Relaxed structures from a DFT study of Hf(NMe2)4 adsorbed on fluorinated β-Ga2O3(010), with 2.9 terminal F and 8.7 bridging F per nm²

They can include metastable forms and reference structures, such as a clean host or a free molecule. Learned potentials proposed many of the starting structures, and made any amorphous part.

A slab (C8F32Ga48H24HfN4O56), relaxed in r2SCAN+rVV10 with the first 48 atoms held:
173
Lattice="11.595 0 0 -2.9132 11.8541 0 0 0 34" pbc="T T F"
F 0.421 1.846 5.002
F 6.207 1.847 5.006
F 2.45 10.017 5.001
F 8.243 10.016 5
F 1.438 5.93 5.186
F 7.235 5.929 5.186
F 4.337 5.929 5.371
F 10.134 5.93 5.371
Ga 0.072 5.023 6.224
Ga 5.868 5.022 6.224
Ga 2.802 6.839 6.224
Ga 8.6 6.838 6.224
F 1.545 0.019 6.572
F 7.342 0.02 6.572
Ga 1.179 1.976 6.566
Ga 6.975 1.976 6.567
O 1.456 3.825 6.609
F 4.438 3.794 6.647
O 7.253 3.825 6.608
F 10.237 3.793 6.646
O 1.418 8.035 6.608
O 7.216 8.034 6.609
F -1.565 8.067 6.646
F 4.232 8.066 6.645
Ga 1.692 9.885 6.566
Ga 7.489 9.884 6.566
F 1.327 11.842 6.574
F 7.125 11.844 6.573
O 0.003 5.939 7.832
O 2.871 5.923 7.832
O 5.801 5.938 7.832
O 8.669 5.922 7.832
O 2.711 2.022 7.922
O 8.508 2.022 7.923
Ga 2.882 4.02 7.894
Ga 8.68 4.019 7.893
Ga -0.009 7.841 7.893
Ga 5.79 7.84 7.894
O 0.161 9.838 7.921
O 5.959 9.839 7.92
Ga 4.268 1.071 8.055
Ga 10.066 1.071 8.054
O 0.104 1.823 8.086
O 5.9 1.823 8.087
O 2.77 10.037 8.085
O 8.567 10.038 8.085
Ga -1.396 10.79 8.053
Ga 4.402 10.79 8.053
Ga -0.037 4.842 9.312
Ga 5.755 4.846 9.328
Ga 2.906 7.022 9.307
Ga 8.721 7.011 9.316
O 4.147 3.972 9.389
O 9.951 3.962 9.377
O -1.281 7.909 9.373
O 4.52 7.888 9.374
O 7.327 3.837 9.472
O 1.541 3.852 9.474
O 1.34 8.033 9.47
O 7.139 7.998 9.46
O 4.264 0.092 9.627
O 10.068 0.056 9.582
Ga 7.125 1.847 9.566
Ga 1.347 1.868 9.562
Ga 1.525 10.033 9.569
Ga 7.33 9.999 9.553
O -1.392 11.813 9.573
O 4.417 11.793 9.585
O 0.036 5.889 10.836
O 8.607 5.974 10.845
Ga 2.98 4.092 10.924
Ga 8.761 4.062 10.886
O 5.848 5.831 10.891
O 2.799 6.012 10.85
Ga -0.099 7.814 10.89
Ga 5.718 7.751 10.875
O 2.792 2.085 11.019
O 8.59 2.076 10.982
O 0.089 9.809 10.993
O 5.901 9.759 10.971
Ga 10.171 1.08 11.117
O 5.973 1.928 11.099
O 0.168 1.982 11.071
O 8.524 9.878 11.056
O 2.681 9.954 11.093
Ga -1.486 10.794 11.108
Ga 4.326 10.755 11.117
Ga 4.358 1.064 11.234
Ga 0.012 4.868 12.348
Ga 2.826 7.084 12.336
O 4.483 7.771 12.338
O 4.123 4.131 12.45
O 9.971 4.132 12.396
Ga 5.781 4.798 12.428
Ga 8.63 6.97 12.377
O -1.346 7.75 12.371
O 1.567 3.948 12.507
O 7.374 3.894 12.545
O 7.083 7.927 12.487
O 1.245 7.973 12.5
Ga 7.257 9.917 12.524
O 1.452 0.031 12.592
Ga 7.265 1.846 12.554
Ga 1.465 1.94 12.555
Ga 1.446 10.024 12.617
O 4.419 11.799 12.622
O 7.239 11.818 12.587
O 4.321 0.076 12.822
F 3.017 9.622 13.712
F 5.794 2.025 13.795
F -0.139 2.15 13.757
O 8.689 2.081 13.825
F 0.095 5.934 13.843
F 2.893 6.06 13.847
F 8.793 9.697 13.812
O 2.788 2.191 13.931
Ga 8.843 3.946 13.875
F 8.622 5.946 13.891
F 5.962 5.953 13.866
Ga -0.238 7.919 13.856
Ga 5.562 7.854 13.851
O 5.906 9.679 13.878
O 0 9.761 13.853
Ga 2.939 4.076 14.016
Ga 10.078 0.887 14.185
Ga 4.541 10.848 14.214
Ga -1.407 10.951 14.18
Ga 4.205 1.091 14.479
F -0.005 0.022 15.064
F 4.587 4.011 15.061
F 2.663 0.008 15.303
F 3.292 11.498 15.29
F 5.962 11.815 15.277
F 4.822 7.706 15.45
H 0.054 4.173 15.493
F -0.757 7.701 15.519
F 9.197 4.096 15.591
H 0.896 2.639 15.796
H 6.412 2.685 15.819
H 1.212 6.269 15.848
N 2.14 4.348 15.863
C 0.838 3.689 16.078
H 2.953 6.296 16.207
N 4.668 1.573 16.366
C 2.024 5.746 16.353
C 6.062 2.034 16.613
H 6.749 1.196 16.703
H 6.791 4.675 16.688
H 6.374 6.371 16.914
Hf 3.854 3.563 17.02
H 0.548 3.768 17.128
H 2.088 11.461 17.106
H 3.361 0.218 17.364
C 4.408 0.487 17.353
C 6.364 5.386 17.393
H 1.768 5.727 17.419
H 1.577 1.552 17.622
H 6.104 2.577 17.577
N 5.004 5.028 17.772
H 4.41 7.028 18.095
H 4.691 0.837 18.349
H 7.023 5.425 18.27
C 1.787 1.896 18.637
C 4.428 6.062 18.617
N 2.85 2.887 18.662
H 3.406 5.817 18.913
H 0.853 2.299 19.052
H 2.058 1.016 19.236
H 5.014 6.185 19.539
C 3.141 3.251 20.04
H 3.987 3.934 20.096
H 2.276 3.728 20.523
H 3.389 2.358 20.631

A slab (C8F32Ga48H24HfN4O56), relaxed in r2SCAN+rVV10 with the first 48 atoms held:
173
Lattice="11.595 0 0 -2.9132 11.8541 0 0 0 34" pbc="T T F"
F 0.421 1.846 5.002
F 6.207 1.847 5.006
F 2.45 10.017 5.001
F 8.243 10.016 5
F 1.438 5.93 5.186
F 7.235 5.929 5.186
F 4.337 5.929 5.371
F 10.134 5.93 5.371
Ga 0.072 5.023 6.224
Ga 5.868 5.022 6.224
Ga 2.802 6.839 6.224
Ga 8.6 6.838 6.224
F 1.545 0.019 6.572
F 7.342 0.02 6.572
Ga 1.179 1.976 6.566
Ga 6.975 1.976 6.567
O 1.456 3.825 6.609
F 4.438 3.794 6.647
O 7.253 3.825 6.608
F 10.237 3.793 6.646
O 1.418 8.035 6.608
O 7.216 8.034 6.609
F -1.565 8.067 6.646
F 4.232 8.066 6.645
Ga 1.692 9.885 6.566
Ga 7.489 9.884 6.566
F 1.327 11.842 6.574
F 7.125 11.844 6.573
O 0.003 5.939 7.832
O 2.871 5.923 7.832
O 5.801 5.938 7.832
O 8.669 5.922 7.832
O 2.711 2.022 7.922
O 8.508 2.022 7.923
Ga 2.882 4.02 7.894
Ga 8.68 4.019 7.893
Ga -0.009 7.841 7.893
Ga 5.79 7.84 7.894
O 0.161 9.838 7.921
O 5.959 9.839 7.92
Ga 4.268 1.071 8.055
Ga 10.066 1.071 8.054
O 0.104 1.823 8.086
O 5.9 1.823 8.087
O 2.77 10.037 8.085
O 8.567 10.038 8.085
Ga -1.396 10.79 8.053
Ga 4.402 10.79 8.053
Ga -0.037 4.842 9.313
Ga 5.755 4.846 9.328
Ga 2.906 7.023 9.307
Ga 8.721 7.012 9.316
O 4.147 3.973 9.388
O 9.951 3.963 9.376
O -1.281 7.909 9.374
O 4.52 7.889 9.373
O 7.327 3.837 9.472
O 1.54 3.852 9.474
O 1.34 8.034 9.47
O 7.139 7.998 9.459
O 4.264 0.092 9.628
O 10.069 0.057 9.582
Ga 7.124 1.847 9.565
Ga 1.348 1.868 9.562
Ga 1.526 10.033 9.569
Ga 7.331 10 9.553
O -1.392 11.813 9.573
O 4.417 11.793 9.585
O 0.037 5.89 10.835
O 2.799 6.013 10.849
O 8.607 5.975 10.845
Ga 2.981 4.092 10.922
Ga 8.761 4.064 10.885
O 5.849 5.833 10.891
Ga -0.1 7.815 10.891
Ga 5.719 7.752 10.874
O 2.792 2.085 11.017
O 8.59 2.077 10.981
O 0.089 9.809 10.994
O 5.901 9.761 10.97
Ga 10.172 1.081 11.117
O 5.973 1.929 11.099
O 0.168 1.983 11.071
O 8.524 9.88 11.056
O 2.681 9.955 11.094
Ga -1.486 10.795 11.109
Ga 4.326 10.756 11.118
Ga 4.358 1.065 11.235
Ga 0.014 4.868 12.348
Ga 2.825 7.082 12.335
O 4.481 7.774 12.335
O 4.125 4.133 12.444
O 9.974 4.131 12.391
Ga 5.783 4.8 12.429
Ga 8.63 6.972 12.378
O -1.345 7.749 12.373
O 1.57 3.949 12.507
O 7.376 3.895 12.545
O 7.083 7.931 12.487
O 1.245 7.973 12.502
Ga 7.256 9.92 12.524
O 1.452 0.032 12.592
Ga 7.266 1.847 12.553
Ga 1.466 1.941 12.555
Ga 1.446 10.025 12.617
O 4.42 11.8 12.623
O 7.24 11.821 12.588
O 4.321 0.076 12.823
F 3.016 9.625 13.714
F 5.799 2.02 13.796
O 8.69 2.082 13.825
F -0.137 2.152 13.761
F 0.093 5.929 13.846
F 2.893 6.058 13.847
Ga 5.559 7.86 13.847
F 8.793 9.698 13.81
O 2.792 2.192 13.925
Ga 8.851 3.946 13.872
F 8.62 5.945 13.891
F 5.963 5.961 13.862
Ga -0.236 7.917 13.858
O 5.904 9.684 13.878
O -0.001 9.761 13.853
Ga 2.948 4.074 14.014
Ga 10.079 0.889 14.186
Ga 4.537 10.853 14.218
Ga -1.406 10.952 14.179
Ga 4.206 1.094 14.481
F 4.613 4.008 15.034
F -0.005 0.021 15.064
F 2.667 0.01 15.3
F 3.286 11.503 15.294
F 5.96 11.819 15.279
F 4.809 7.715 15.441
H 0.09 4.093 15.506
F -0.748 7.701 15.523
F 9.241 4.095 15.581
H 0.982 2.592 15.829
H 6.445 2.641 15.815
N 2.169 4.343 15.87
H 1.181 6.235 15.859
C 0.89 3.644 16.097
H 2.924 6.316 16.198
N 4.665 1.591 16.37
C 2.014 5.738 16.357
C 6.065 2.025 16.622
H 6.848 4.674 16.581
H 6.73 1.174 16.752
H 6.482 6.385 16.773
Hf 3.913 3.612 17.014
H 0.599 3.729 17.146
H 2.023 11.47 17.11
C 6.452 5.412 17.275
H 3.319 0.282 17.378
C 4.375 0.516 17.36
H 1.771 5.713 17.426
H 6.11 2.596 17.572
N 5.089 5.1 17.681
H 1.623 1.653 17.804
H 4.537 7.12 17.937
H 7.127 5.452 18.14
H 4.675 0.858 18.354
C 4.544 6.175 18.495
N 2.963 3.012 18.719
C 1.889 2.036 18.791
H 3.52 5.959 18.81
H 0.983 2.471 19.235
H 2.178 1.179 19.414
H 5.141 6.319 19.406
C 3.305 3.447 20.066
H 4.164 4.116 20.057
H 2.463 3.965 20.547
H 3.557 2.585 20.698

A slab (C8F32Ga48H24HfN4O56), relaxed in r2SCAN+rVV10 with the first 48 atoms held:
173
Lattice="11.595 0 0 -2.9132 11.8541 0 0 0 34" pbc="T T F"
F 0.421 1.846 5.002
F 6.207 1.847 5.006
F 2.45 10.017 5.001
F 8.243 10.016 5
F 1.438 5.93 5.186
F 7.235 5.929 5.186
F 4.337 5.929 5.371
F 10.134 5.93 5.371
Ga 0.072 5.023 6.224
Ga 5.868 5.022 6.224
Ga 2.802 6.839 6.224
Ga 8.6 6.838 6.224
F 1.545 0.019 6.572
F 7.342 0.02 6.572
Ga 1.179 1.976 6.566
Ga 6.975 1.976 6.567
O 1.456 3.825 6.609
F 4.438 3.794 6.647
O 7.253 3.825 6.608
F 10.237 3.793 6.646
O 1.418 8.035 6.608
O 7.216 8.034 6.609
F -1.565 8.067 6.646
F 4.232 8.066 6.645
Ga 1.692 9.885 6.566
Ga 7.489 9.884 6.566
F 1.327 11.842 6.574
F 7.125 11.844 6.573
O 0.003 5.939 7.832
O 2.871 5.923 7.832
O 5.801 5.938 7.832
O 8.669 5.922 7.832
O 2.711 2.022 7.922
O 8.508 2.022 7.923
Ga 2.882 4.02 7.894
Ga 8.68 4.019 7.893
Ga -0.009 7.841 7.893
Ga 5.79 7.84 7.894
O 0.161 9.838 7.921
O 5.959 9.839 7.92
Ga 4.268 1.071 8.055
Ga 10.066 1.071 8.054
O 0.104 1.823 8.086
O 5.9 1.823 8.087
O 2.77 10.037 8.085
O 8.567 10.038 8.085
Ga -1.396 10.79 8.053
Ga 4.402 10.79 8.053
Ga -0.049 4.845 9.311
Ga 5.763 4.855 9.332
Ga 2.915 7.018 9.318
Ga 8.714 7.028 9.3
O 9.952 3.949 9.361
O 4.149 3.987 9.392
O -1.28 7.911 9.371
O 4.534 7.874 9.404
O 7.327 3.838 9.461
O 1.535 3.864 9.467
O 1.345 8.026 9.464
O 7.132 8.008 9.48
O 10.058 0.047 9.576
O 4.257 0.069 9.59
Ga 7.138 1.832 9.565
Ga 1.344 1.865 9.554
Ga 1.544 10.015 9.565
Ga 7.321 9.993 9.561
O -1.397 11.806 9.581
O 4.403 11.773 9.619
O 0.065 5.896 10.83
O 8.637 5.979 10.817
Ga 2.957 4.116 10.899
Ga 8.755 4.055 10.865
O 5.878 5.838 10.903
O 2.828 6.041 10.882
Ga -0.09 7.808 10.882
Ga 5.701 7.761 10.946
O 0.148 1.969 11.05
O 2.774 2.105 10.982
O 8.567 2.056 10.982
O 0.083 9.793 10.97
O 5.873 9.767 11.011
Ga 4.341 1.101 11.129
Ga 10.147 1.078 11.108
O 5.968 1.93 11.076
O 2.706 9.911 11.092
O 8.502 9.878 11.078
Ga -1.497 10.781 11.115
Ga 4.309 10.797 11.215
O 10.035 4.064 12.298
Ga 0.036 4.887 12.349
Ga 8.656 7.008 12.322
O 4.157 4.139 12.415
Ga 5.829 4.796 12.417
Ga 2.887 7.114 12.39
O -1.314 7.754 12.382
Ga 1.402 1.927 12.526
O 1.568 3.913 12.49
O 7.41 3.891 12.492
O 4.591 7.65 12.507
O 7.097 7.906 12.537
O 1.275 7.983 12.516
Ga 7.207 9.937 12.543
O 1.408 0.026 12.596
O 4.243 0.045 12.63
Ga 7.205 1.874 12.595
Ga 1.405 10.004 12.565
O 7.201 11.844 12.592
O 4.317 11.826 12.774
F 5.624 2.213 13.69
F 8.577 5.852 13.747
F -0.132 2.156 13.806
Ga 8.976 3.926 13.812
F -0.003 5.919 13.849
F 2.586 5.935 13.753
F 8.747 9.678 13.829
O -0.052 9.78 13.815
F 2.884 9.8 13.765
O 8.651 2.114 13.852
O 2.766 2.172 13.871
Ga 3.02 4.021 13.892
Ga -0.187 7.921 13.871
O 5.841 9.729 13.856
F 5.763 5.598 14.118
Ga 5.735 7.897 14.079
Ga 4.076 0.946 14.244
Ga 10.053 0.909 14.197
Ga -1.462 10.944 14.194
Ga 4.462 10.854 14.407
F 4.104 7.416 15.102
F 8.631 11.843 15.064
F 2.613 0.042 15.284
F 8.866 0.046 15.308
F 5.255 0.446 15.438
H 6.379 3.336 15.449
F 9.798 4.169 15.356
H 8.602 7.812 15.541
F -0.545 7.717 15.577
N 3.285 4.421 15.783
H 8.112 6.123 15.786
H 1.127 4.399 15.938
H 1.848 6.017 15.915
N 6.511 7.529 15.885
F 3.948 10.424 16.027
C 7.923 7.146 16.079
H 4.401 2.653 16.234
H 7.906 3.521 16.342
C 1.984 4.998 16.268
H 2.638 2.487 16.43
C 6.816 3.452 16.443
Hf 4.954 5.956 16.399
H 6.988 9.558 16.353
C 3.49 3.162 16.548
H 5.297 9.136 16.618
C 6.313 8.764 16.689
H 6.602 2.523 16.99
N 6.285 4.621 17.121
H 8.166 7.239 17.141
H 3.232 8.326 17.126
H 1.991 5.005 17.36
H 3.601 3.394 17.611
H 6.537 8.541 17.737
H 8.101 4.943 18.146
N 4.062 6.61 18.064
C 3.232 7.813 18.087
H 2.195 7.559 18.341
C 7.026 4.868 18.35
H 6.708 5.799 18.825
H 3.598 8.522 18.841
H 6.882 4.052 19.073
H 4.577 4.999 19.324
C 4.014 5.931 19.348
H 2.975 5.696 19.62
H 4.423 6.562 20.148

A slab (C8F32Ga48H24HfN4O56), relaxed in r2SCAN+rVV10 with the first 48 atoms held:
173
Lattice="11.595 0 0 -2.9132 11.8541 0 0 0 34" pbc="T T F"
F 0.421 1.846 5.002
F 6.207 1.847 5.006
F 2.45 10.017 5.001
F 8.243 10.016 5
F 1.438 5.93 5.186
F 7.235 5.929 5.186
F 4.337 5.929 5.371
F 10.134 5.93 5.371
Ga 0.072 5.023 6.224
Ga 5.868 5.022 6.224
Ga 2.802 6.839 6.224
Ga 8.6 6.838 6.224
F 1.545 0.019 6.572
F 7.342 0.02 6.572
Ga 1.179 1.976 6.566
Ga 6.975 1.976 6.567
O 1.456 3.825 6.609
F 4.438 3.794 6.647
O 7.253 3.825 6.608
F 10.237 3.793 6.646
O 1.418 8.035 6.608
O 7.216 8.034 6.609
F -1.565 8.067 6.646
F 4.232 8.066 6.645
Ga 1.692 9.885 6.566
Ga 7.489 9.884 6.566
F 1.327 11.842 6.574
F 7.125 11.844 6.573
O 0.003 5.939 7.832
O 2.871 5.923 7.832
O 5.801 5.938 7.832
O 8.669 5.922 7.832
O 2.711 2.022 7.922
O 8.508 2.022 7.923
Ga 2.882 4.02 7.894
Ga 8.68 4.019 7.893
Ga -0.009 7.841 7.893
Ga 5.79 7.84 7.894
O 0.161 9.838 7.921
O 5.959 9.839 7.92
Ga 4.268 1.071 8.055
Ga 10.066 1.071 8.054
O 0.104 1.823 8.086
O 5.9 1.823 8.087
O 2.77 10.037 8.085
O 8.567 10.038 8.085
Ga -1.396 10.79 8.053
Ga 4.402 10.79 8.053
Ga 5.755 4.838 9.31
Ga -0.043 4.86 9.322
Ga 8.713 7.013 9.328
O 4.141 3.97 9.379
O 9.956 3.97 9.373
Ga 2.917 6.999 9.351
O -1.273 7.907 9.398
O 4.525 7.87 9.394
O 7.137 7.997 9.445
O 1.525 3.851 9.479
O 7.34 3.854 9.459
O 1.34 8.021 9.491
Ga 7.323 9.982 9.547
O 10.054 0.043 9.568
O 4.267 0.061 9.6
Ga 1.344 1.851 9.558
Ga 7.14 1.863 9.557
Ga 1.544 10.006 9.565
O -1.378 11.789 9.591
O 4.399 11.809 9.57
Ga 2.964 4.084 10.896
Ga 8.768 4.091 10.882
O 5.878 5.827 10.854
O 0.057 5.889 10.868
O 2.8 6.007 10.914
O 8.689 6.017 10.889
Ga 5.714 7.741 10.93
Ga -0.096 7.798 10.917
O 5.87 9.768 10.943
O 2.773 2.062 10.979
O 8.578 2.081 10.966
Ga 10.134 1.058 11.105
O 0.168 1.897 11.073
O 5.955 1.979 11.072
O 0.097 9.788 11.056
O 2.706 9.918 11.086
O 8.498 9.883 11.063
Ga -1.506 10.764 11.12
Ga 4.32 10.781 11.098
Ga 4.356 1.091 11.15
O 10.025 4.04 12.334
O 4.196 4.076 12.371
Ga 0.047 4.813 12.35
Ga 5.832 4.844 12.396
Ga 8.674 7.066 12.414
O 4.557 7.676 12.438
O 7.086 7.923 12.404
Ga 1.423 1.857 12.548
Ga 7.227 1.918 12.54
O 1.587 3.857 12.492
O 7.415 3.915 12.499
Ga 2.91 7.017 12.48
O -1.263 7.827 12.498
Ga 7.143 9.888 12.509
O 7.287 0.02 12.569
O 1.332 7.987 12.594
Ga 1.46 10.02 12.575
O 7.185 11.814 12.582
O 4.342 0.055 12.684
O -1.482 11.783 12.674
O 2.812 2.044 13.838
F -0.131 2.132 13.787
F 5.669 2.23 13.817
Ga 8.931 3.962 13.842
F -0.026 5.876 13.833
F 8.642 5.904 13.842
F 8.683 9.561 13.774
O 5.768 9.698 13.804
F 2.926 9.769 13.829
O 8.62 2.122 13.853
Ga 3.086 3.903 13.854
F 2.633 5.816 13.851
F 5.812 5.785 13.937
Ga -0.044 7.896 13.935
Ga 5.619 7.815 14.111
O 0.134 9.891 14.08
Ga 9.991 0.915 14.163
Ga -1.62 10.786 14.211
Ga 4.48 10.916 14.159
Ga 4.309 0.979 14.323
F 6.07 0.08 14.963
F 8.487 11.845 15.011
F 4.114 7.668 15.09
F 6.996 7.717 15.242
F 5.824 11.84 15.25
F 9.693 4.114 15.426
F 3.655 4.022 15.516
H 1.688 0.953 15.757
N -0.02 7.792 15.863
H 9.439 8.127 15.879
H 0.525 5.734 15.954
H 9.933 6.429 15.998
F -1.372 10.398 15.99
N 3.75 0.431 16.134
H 1.897 6.867 16.054
C 0.861 6.693 16.347
C -1.413 7.449 16.3
C 2.465 1.103 16.497
Hf 0.702 9.941 16.496
H 3.982 10.923 16.518
H 2.624 2.179 16.584
H 4.558 9.225 16.558
H 4.852 2.045 17.01
H 5.681 0.479 17.09
C 4.718 0.968 17.149
C 3.937 9.981 17.051
N 2.568 9.512 17.205
H 0.791 6.641 17.433
H -1.465 7.508 17.39
H 2.116 0.702 17.45
H 3.183 7.578 17.811
H -2.159 9.746 17.889
H 4.386 10.177 18.035
H 4.295 0.806 18.142
C 2.621 8.434 18.199
N -0.112 10.089 18.347
H 1.626 8.101 18.491
C -1.521 10.019 18.723
H 3.126 8.786 19.108
H -1.868 10.985 19.115
H 1.706 10.546 19.329
H -1.66 9.279 19.522
C 0.653 10.398 19.552
H 0.267 11.317 20.014
H 0.557 9.6 20.3
